Relaxed structures: P63/mmc Nb4AlC3(0001) on Fm-3m LaH2(111)

7 cells of Nb4AlC3(0001) on 4 of LaH2(111), with [1-540] along [10-1]; the film is strained by −3.7% and −3.7% in the plane and +3.0% along its normal. The learned potential PET-MAD placed the film on the substrate, for up to three pairs of terminations. DFT then relaxed up to 6 Å on each side of the interface, with the rest of the substrate held and the rest of the film rigid, and the same atoms of each slab alone.

The interface (7 Al, 21 C, 32 H, 16 La and 28 Nb atoms), relaxed in r2SCAN+rVV10:
104
Lattice="7.9914 0 0 -3.9957 6.9207 0 0 0 38.4" pbc="T T F"
H -0.004 2.307 7.387
H 3.992 2.307 7.387
H -2.001 5.767 7.387
H 1.994 5.767 7.387
La 1.997 3.458 8.28
La 5.992 3.458 8.28
La -0.001 6.918 8.28
La 3.994 6.918 8.28
H 1.988 1.149 8.999
H 5.984 1.149 8.999
H -0.009 4.609 8.999
H 3.986 4.609 8.999
H 0 0.002 10.621
H 3.995 0.002 10.621
H -1.998 3.462 10.621
H 1.997 3.462 10.621
La 2 1.153 11.471
La 5.996 1.153 11.471
La 0.002 4.613 11.471
La 3.998 4.613 11.471
H 0 2.307 12.289
H 3.996 2.307 12.289
H -1.998 5.767 12.289
H 1.998 5.767 12.289
H 1.998 1.153 13.92
H 5.994 1.153 13.92
H 0 4.614 13.92
H 3.996 4.614 13.92
La 0.007 2.307 14.705
La -1.993 5.752 14.748
La 3.985 2.312 14.755
La 2.01 5.774 14.753
H 0.019 0.01 15.499
H 5.995 3.439 15.499
H 1.983 3.476 15.501
H 3.992 0.004 15.627
H 0.015 2.314 17.133
H 3.936 2.269 17.192
H -1.927 5.712 17.193
H 2.013 5.854 17.195
La 0.09 0.033 17.939
La 5.989 3.37 17.945
La 1.949 3.522 17.945
La -0.003 6.914 18.073
H 1.896 1.421 18.948
H -0.156 4.395 18.947
H 6.29 1.126 18.951
H 4.015 4.621 19.633
Nb 6.812 1.027 20.873
Nb 1.747 1.92 20.869
Nb 4.546 2.995 20.936
Nb -0.499 4.002 20.873
Nb 2.343 4.976 20.929
Nb -2.829 5.893 20.935
Nb 4.02 0.006 21.015
C 2.296 0.333 22.143
C 5.167 1.335 22.143
C 0.025 2.313 22.077
C 2.854 3.294 22.122
C -2.238 4.275 22.121
C 0.604 5.271 22.146
C 3.451 6.292 22.116
Nb 0.591 0.675 23.446
Nb 1.168 3.626 23.447
Nb 3.452 1.661 23.475
Nb 6.31 2.651 23.45
Nb 4.022 4.627 23.477
Nb -1.123 5.609 23.475
Nb 1.742 6.596 23.477
C 4.019 0.008 24.83
C 6.873 1.001 24.826
C 1.733 1.986 24.827
C 4.591 2.977 24.829
C -0.546 3.961 24.827
C 2.305 4.947 24.831
C -2.834 5.943 24.829
Nb 2.308 0.339 26.182
Nb 5.162 1.328 26.182
Nb 0.024 2.316 26.182
Nb 2.878 3.305 26.182
Nb -2.259 4.294 26.182
Nb 0.595 5.282 26.182
Nb 3.449 6.271 26.182
C 0.597 0.668 27.511
C 3.451 1.657 27.511
C 6.305 2.645 27.511
C 1.168 3.634 27.511
C 4.022 4.623 27.511
C -1.115 5.611 27.511
C 1.739 6.6 27.511
Nb 4.023 0.009 28.746
Nb 6.877 0.998 28.746
Nb 1.74 1.987 28.746
Nb 4.594 2.975 28.746
Nb -0.543 3.964 28.746
Nb 2.311 4.953 28.746
Nb -2.826 5.941 28.746
Al 2.318 0.334 31.008
Al 5.172 1.323 31.008
Al 0.035 2.312 31.008
Al 2.889 3.3 31.008
Al -2.248 4.289 31.008
Al 0.606 5.277 31.008
Al 3.46 6.266 31.008

The strained slab of P63/mmc Nb4AlC3(0001) alone (7 Al, 21 C and 28 Nb atoms), relaxed in r2SCAN+rVV10:
56
Lattice="7.9914 0 0 -3.9957 6.9207 0 0 0 24" pbc="T T F"
Nb 4.008 0.02 6.981
Nb 6.862 1.008 6.981
Nb 1.724 1.997 6.981
Nb 4.579 2.986 6.981
Nb -0.559 3.974 6.981
Nb 2.295 4.963 6.981
Nb -2.842 5.952 6.981
C 2.299 0.346 8.155
C 5.153 1.335 8.155
C 0.015 2.323 8.155
C 2.869 3.312 8.155
C -2.268 4.301 8.155
C 0.586 5.289 8.155
C 3.44 6.278 8.155
Nb 0.591 0.678 9.506
Nb 3.445 1.667 9.506
Nb 6.299 2.656 9.506
Nb 1.162 3.644 9.506
Nb 4.016 4.633 9.506
Nb -1.122 5.622 9.506
Nb 1.732 6.611 9.506
C 4.011 0.018 10.87
C 6.865 1.007 10.87
C 1.728 1.996 10.87
C 4.582 2.985 10.87
C -0.555 3.973 10.87
C 2.299 4.962 10.87
C -2.839 5.95 10.87
Nb 2.302 0.349 12.223
Nb 5.156 1.338 12.223
Nb 0.019 2.326 12.223
Nb 2.873 3.315 12.223
Nb -2.264 4.304 12.223
Nb 0.59 5.292 12.223
Nb 3.444 6.281 12.223
C 0.592 0.678 13.551
C 3.446 1.667 13.551
C 6.3 2.655 13.551
C 1.162 3.644 13.551
C 4.016 4.633 13.551
C -1.121 5.621 13.551
C 1.733 6.61 13.551
Nb 4.018 0.019 14.787
Nb 6.872 1.008 14.787
Nb 1.735 1.997 14.787
Nb 4.589 2.985 14.787
Nb -0.549 3.974 14.787
Nb 2.305 4.963 14.787
Nb -2.832 5.951 14.787
Al 2.313 0.344 17.049
Al 5.167 1.333 17.049
Al 0.029 2.321 17.049
Al 2.883 3.31 17.049
Al -2.254 4.299 17.049
Al 0.6 5.287 17.049
Al 3.454 6.276 17.049

The interface (7 Al, 21 C, 32 H, 16 La and 28 Nb atoms), relaxed in r2SCAN+rVV10:
104
Lattice="7.9914 0 0 -3.9957 6.9207 0 0 0 38.4" pbc="T T F"
H -0.004 2.307 7.462
H 3.992 2.307 7.462
H -2.001 5.767 7.462
H 1.994 5.767 7.462
La 1.997 3.458 8.355
La 5.992 3.458 8.355
La -0.001 6.918 8.355
La 3.994 6.918 8.355
H 1.988 1.149 9.074
H 5.984 1.149 9.074
H -0.009 4.609 9.074
H 3.986 4.609 9.074
H 0 0.002 10.696
H 3.995 0.002 10.696
H -1.998 3.462 10.696
H 1.997 3.462 10.696
La 2 1.153 11.545
La 5.996 1.153 11.545
La 0.002 4.613 11.545
La 3.998 4.613 11.545
H 0 2.307 12.364
H 3.996 2.307 12.364
H -1.998 5.767 12.364
H 1.998 5.767 12.364
H 1.998 1.153 13.995
H 5.994 1.153 13.995
H 0 4.614 13.995
H 3.996 4.614 13.995
La -0.002 2.312 14.787
La 4.01 2.299 14.81
La -1.982 5.765 14.812
La 1.993 5.762 14.81
H 3.998 0.006 15.413
H 7.986 0.008 15.43
H 1.999 3.455 15.441
H -1.998 3.47 15.463
H 5.958 1.199 16.628
H 3.985 4.634 16.613
H 0.006 4.655 16.587
H 1.989 1.155 16.713
H -0.026 2.343 17.308
H 3.938 2.31 17.262
H -1.996 5.764 17.287
H 1.984 5.832 17.27
La 0.03 0.043 17.862
La 5.938 3.439 17.906
La 1.95 3.527 17.877
La 3.95 0.016 17.972
Al -0.252 4.162 20.536
Al 6.603 1.185 20.558
Al 1.652 1.71 20.573
Al 4.22 2.9 20.618
Al 2.446 5.288 20.62
Al -2.631 5.77 20.638
Al 4.035 0.037 20.929
Nb 0.58 0.665 22.943
Nb 6.298 2.683 22.933
Nb 1.197 3.65 22.925
Nb 3.44 1.674 23.03
Nb 4.026 4.636 22.99
Nb -1.11 5.613 23.023
Nb 1.755 6.63 23.028
C 2.29 0.349 24.215
C 5.17 1.364 24.214
C 0.027 2.337 24.162
C 2.879 3.33 24.218
C -2.259 4.306 24.217
C 0.615 5.286 24.214
C 3.462 6.282 24.227
Nb 6.878 1.02 25.534
Nb 1.733 1.997 25.529
Nb 4.603 2.988 25.541
Nb -0.535 3.97 25.524
Nb 2.311 4.959 25.543
Nb -2.826 5.959 25.546
Nb 4.024 0.022 25.555
C 0.598 0.684 26.906
C 3.452 1.672 26.906
C 6.306 2.661 26.906
C 1.169 3.65 26.906
C 4.023 4.639 26.906
C -1.114 5.627 26.906
C 1.74 6.616 26.906
Nb 2.311 0.357 28.24
Nb 5.165 1.346 28.24
Nb 0.027 2.334 28.24
Nb 2.881 3.323 28.24
Nb -2.256 4.312 28.24
Nb 0.598 5.301 28.24
Nb 3.452 6.289 28.24
C 4.022 0.024 29.652
C 6.876 1.013 29.652
C 1.739 2.002 29.652
C 4.593 2.99 29.652
C -0.545 3.979 29.652
C 2.309 4.968 29.652
C -2.828 5.956 29.652
Nb 0.596 0.685 30.797
Nb 3.451 1.674 30.797
Nb 6.305 2.663 30.797
Nb 1.167 3.652 30.797
Nb 4.021 4.64 30.797
Nb -1.116 5.629 30.797
Nb 1.738 6.618 30.797

The strained slab of P63/mmc Nb4AlC3(0001) alone (7 Al, 21 C and 28 Nb atoms), relaxed in r2SCAN+rVV10:
56
Lattice="7.9914 0 0 -3.9957 6.9207 0 0 0 24" pbc="T T F"
Al 3.784 0.213 6.942
Al 6.638 1.202 6.942
Al 1.5 2.191 6.942
Al 4.354 3.179 6.942
Al -0.783 4.168 6.942
Al 2.071 5.157 6.942
Al -3.066 6.145 6.942
Nb 0.365 0.871 9.235
Nb 3.219 1.86 9.235
Nb 6.073 2.849 9.235
Nb 0.936 3.837 9.235
Nb 3.79 4.826 9.235
Nb -1.347 5.815 9.235
Nb 1.507 6.803 9.235
C 2.077 0.542 10.473
C 4.932 1.53 10.473
C -0.206 2.519 10.473
C 2.648 3.508 10.473
C -2.489 4.497 10.473
C 0.365 5.485 10.473
C 3.219 6.474 10.473
Nb 3.796 0.209 11.799
Nb 6.65 1.197 11.799
Nb 1.513 2.186 11.799
Nb 4.367 3.175 11.799
Nb -0.771 4.163 11.799
Nb 2.083 5.152 11.799
Nb -3.054 6.141 11.799
C 0.366 0.867 13.159
C 3.22 1.856 13.159
C 6.074 2.844 13.159
C 0.937 3.833 13.159
C 3.791 4.822 13.159
C -1.347 5.81 13.159
C 1.507 6.799 13.159
Nb 2.078 0.54 14.493
Nb 4.932 1.529 14.493
Nb -0.205 2.518 14.493
Nb 2.649 3.506 14.493
Nb -2.488 4.495 14.493
Nb 0.366 5.484 14.493
Nb 3.22 6.472 14.493
C 3.789 0.207 15.905
C 6.643 1.196 15.905
C 1.506 2.185 15.905
C 4.36 3.173 15.905
C -0.777 4.162 15.905
C 2.077 5.151 15.905
C -3.061 6.139 15.905
Nb 0.364 0.869 17.05
Nb 3.218 1.857 17.05
Nb 6.072 2.846 17.05
Nb 0.935 3.835 17.05
Nb 3.789 4.824 17.05
Nb -1.349 5.812 17.05
Nb 1.506 6.801 17.05
